Relaxed crystal structures

Hf4TiSn3O16 (Immm), relaxed in r2SCAN:
{"group": "Immm", "cell": {"a": 6.739, "b": 6.795, "c": 12.721}, "sites": [["Ti", "2a", 0, 0, 0], ["Sn", "2c", 0.5, 0.5, 0], ["Sn", "4i", 0, 0, 0.2474], ["Hf", "4j", 0.5, 0, 0.1234], ["Hf", "4j", 0.5, 0, 0.3756], ["O", "4e", 0.2975, 0, 0], ["O", "4f", 0.1969, 0.5, 0], ["O", "8l", 0, 0.1901, 0.1188], ["O", "8l", 0, 0.194, 0.374], ["O", "8m", 0.3039, 0, 0.25]]}

Ca3Al2TiSn2O12 (I41/acd), relaxed in r2SCAN:
{"group": "I4_1/acd", "origin": 2, "cell": {"a": 12.51, "c": 12.522}, "sites": [["Ca", "8b", 0, 0.25, 0.125], ["Ca", "16e", 0.1279, 0, 0.25], ["Sn", "16c", 0, 0, 0], ["Ti", "8a", 0, 0.25, 0.375], ["Al", "16e", 0.3769, 0, 0.25], ["O", "32g", 0.9686, 0.0491, 0.1527], ["O", "32g", 0.152, 0.9634, 0.0493], ["O", "32g", 0.0546, 0.1543, 0.9689]]}

Hf4TiSn3O16 (P2), relaxed in r2SCAN:
{"group": "P2", "cell": {"a": 9.631, "b": 5.701, "c": 5.181, "beta": 91.4}, "sites": [["Ti", "1a", 0, 0.1779, 0], ["Sn", "1b", 0, 0.8398, 0.5], ["Sn", "1c", 0.5, 0.1698, 0], ["Sn", "1d", 0.5, 0.8273, 0.5], ["Hf", "2e", 0.2464, 0.68, -0.0014], ["Hf", "2e", 0.2471, 0.3216, 0.4994], ["O", "2e", 0.1302, 0.3832, 0.1575], ["O", "2e", 0.1094, 0.1124, 0.6912], ["O", "2e", 0.1364, 0.6099, 0.6609], ["O", "2e", 0.1119, 0.8973, 0.1743], ["O", "2e", 0.638, 0.392, 0.1693], ["O", "2e", 0.6148, 0.104, 0.6759], ["O", "2e", 0.6375, 0.6027, 0.6702], ["O", "2e", 0.6146, 0.8929, 0.1765]]}

Hf4TiSn3O16 (P1), relaxed in r2SCAN:
{"group": "P1", "cell": {"a": 10.345, "b": 4.825, "c": 5.69, "alpha": 90.03, "beta": 89.65, "gamma": 89.74}, "sites": [["Hf", "1a", 0.138, 0.04, 0.208], ["Hf", "1a", 0.1387, 0.5456, 0.7061], ["Hf", "1a", 0.3932, 0.5405, 0.3425], ["Hf", "1a", 0.3927, 1.0478, 0.8495], ["Ti", "1a", 0.6379, 0.0462, 0.2034], ["Sn", "1a", 0.6402, 0.5449, 0.7029], ["Sn", "1a", 0.8845, 0.547, 0.3543], ["Sn", "1a", 0.8857, 1.0425, 0.8594], ["O", "1a", 0.0517, 0.3286, 0.413], ["O", "1a", 0.0524, 0.2604, 0.9145], ["O", "1a", 0.4835, 0.8339, 0.1429], ["O", "1a", 0.4739, 0.7549, 0.6404], ["O", "1a", 0.5594, 0.298, 0.4182], ["O", "1a", 0.5536, 0.281, 0.9316], ["O", "1a", 0.9745, 0.8047, 0.1245], ["O", "1a", 0.9744, 0.7845, 0.6233], ["O", "1a", 0.2305, 0.7702, 0.4212], ["O", "1a", 0.2297, 0.812, 0.924], ["O", "1a", 0.3002, 0.272, 0.1302], ["O", "1a", 0.3025, 0.3113, 0.6266], ["O", "1a", 0.7177, 0.7791, 0.4095], ["O", "1a", 0.7201, 0.8267, 0.9211], ["O", "1a", 0.7968, 0.2619, 0.1408], ["O", "1a", 0.8052, 0.327, 0.639]]}

Ca2Hf2TiSn3O14 (Cc), relaxed in r2SCAN:
{"group": "Cc", "cell": {"a": 12.65, "b": 7.433, "c": 11.692, "beta": 100.4}, "sites": [["Ca", "4a", 0.3718, 0.1258, 0.4952], ["Ca", "4a", 0.6227, 0.1247, 0.0094], ["Hf", "4a", 0.122, 0.1262, 0.9819], ["Hf", "4a", 0.8734, 0.1257, 0.5223], ["Sn", "4a", 0.2464, 0.1226, 0.746], ["Sn", "4a", 0.7478, 0.1198, 0.7576], ["Sn", "4a", -0.0021, 0.1293, 0.2518], ["Ti", "4a", 0.4878, 0.0586, 0.2527], ["O", "4a", 0.3206, 0.1266, 0.2838], ["O", "4a", 0.6834, 0.1293, 0.216], ["O", "4a", 0.4673, 0.1427, 0.1047], ["O", "4a", 0.5276, 0.1447, 0.4007], ["O", "4a", 0.2032, 0.0834, 0.5684], ["O", "4a", 0.791, 0.0856, 0.9352], ["O", "4a", 0.398, 0.1545, 0.7119], ["O", "4a", 0.5929, 0.1472, 0.7882], ["O", "4a", 0.7055, 0.175, 0.5819], ["O", "4a", 0.2909, 0.1736, 0.9229], ["O", "4a", 0.9911, 0.1246, 0.4234], ["O", "4a", 0.0029, 0.1215, 0.0797], ["O", "4a", 0.1153, 0.0454, 0.8073], ["O", "4a", 0.8839, 0.0539, 0.6992]]}

TiSn3Ge4O16 (P2), relaxed in r2SCAN:
{"group": "P2", "cell": {"a": 9.058, "b": 5.492, "c": 4.95, "beta": 87.75}, "sites": [["Ti", "1a", 0, 0.1808, 0], ["Sn", "1b", 0, 0.8362, 0.5], ["Sn", "1c", 0.5, 0.1789, 0], ["Sn", "1d", 0.5, 0.8225, 0.5], ["Ge", "2e", 0.2472, 0.6574, -0.0033], ["Ge", "2e", 0.2475, 0.3468, 0.4987], ["O", "2e", 0.1361, 0.3872, 0.1773], ["O", "2e", 0.117, 0.1276, 0.6679], ["O", "2e", 0.14, 0.605, 0.6806], ["O", "2e", 0.1194, 0.884, 0.1486], ["O", "2e", 0.6406, 0.4043, 0.1901], ["O", "2e", 0.6235, 0.1193, 0.6532], ["O", "2e", 0.643, 0.5989, 0.6912], ["O", "2e", 0.622, 0.8834, 0.1551]]}

Al2TiSn3Ta2O16 (P2), relaxed in r2SCAN:
{"group": "P2", "cell": {"a": 9.251, "b": 5.602, "c": 5.003, "beta": 89.57}, "sites": [["Ti", "1a", 0, 0.1528, 0], ["Sn", "1b", 0, 0.8251, 0.5], ["Sn", "1c", 0.5, 0.1622, 0], ["Sn", "1d", 0.5, 0.8152, 0.5], ["Al", "2e", 0.2496, 0.6685, -0.0042], ["Ta", "2e", 0.2454, 0.3407, 0.496], ["O", "2e", 0.1318, 0.3838, 0.1696], ["O", "2e", 0.1119, 0.1195, 0.671], ["O", "2e", 0.1416, 0.6114, 0.6838], ["O", "2e", 0.1184, 0.885, 0.1564], ["O", "2e", 0.6388, 0.3989, 0.1769], ["O", "2e", 0.6174, 0.1158, 0.6549], ["O", "2e", 0.6446, 0.6073, 0.6904], ["O", "2e", 0.6208, 0.8826, 0.1642]]}

Lu4TiSn3O14 (R-3m), relaxed in r2SCAN:
{"group": "R-3m", "cell": {"a": 7.215, "c": 17.795}, "sites": [["Ti", "3a", 0, 0, 0], ["Sn", "9d", 0.5, 0, 0.5], ["Lu", "3b", 0, 0, 0.5], ["Lu", "9e", 0.5, 0, 0], ["O", "6c", 0, 0, 0.3741], ["O", "18h", 0.1443, 0.8557, 0.1993], ["O", "18h", 0.8636, 0.1364, 0.054]]}

Hf9Ti2Sn5O32 (P2), relaxed in r2SCAN:
{"group": "P2", "cell": {"a": 9.656, "b": 5.699, "c": 10.354, "beta": 91.22}, "sites": [["Ti", "1a", 0, 0.1805, 0], ["Ti", "1b", 0, 0.1777, 0.5], ["Sn", "2e", 0.0009, 0.8399, 0.2501], ["Hf", "1c", 0.5, 0.1832, 0], ["Sn", "1d", 0.5, 0.17, 0.5], ["Sn", "2e", 0.5003, 0.8254, 0.2498], ["Hf", "2e", 0.2459, 0.6838, 0.9976], ["Hf", "2e", 0.2466, 0.6804, 0.4989], ["Hf", "2e", 0.2475, 0.3207, 0.2489], ["Hf", "2e", 0.2452, 0.3216, 0.7482], ["O", "2e", 0.1302, 0.384, 0.0787], ["O", "2e", 0.1294, 0.3844, 0.5781], ["O", "2e", 0.1094, 0.1128, 0.3454], ["O", "2e", 0.1091, 0.1122, 0.8455], ["O", "2e", 0.1378, 0.6107, 0.3298], ["O", "2e", 0.1346, 0.6106, 0.83], ["O", "2e", 0.1122, 0.8992, 0.0871], ["O", "2e", 0.1119, 0.8981, 0.587], ["O", "2e", 0.6418, 0.3928, 0.0865], ["O", "2e", 0.6381, 0.3912, 0.5854], ["O", "2e", 0.6147, 0.1039, 0.3378], ["O", "2e", 0.6152, 0.1007, 0.8385], ["O", "2e", 0.6379, 0.602, 0.3357], ["O", "2e", 0.6355, 0.5992, 0.8378], ["O", "2e", 0.6141, 0.8917, 0.0887], ["O", "2e", 0.6139, 0.8919, 0.5882]]}
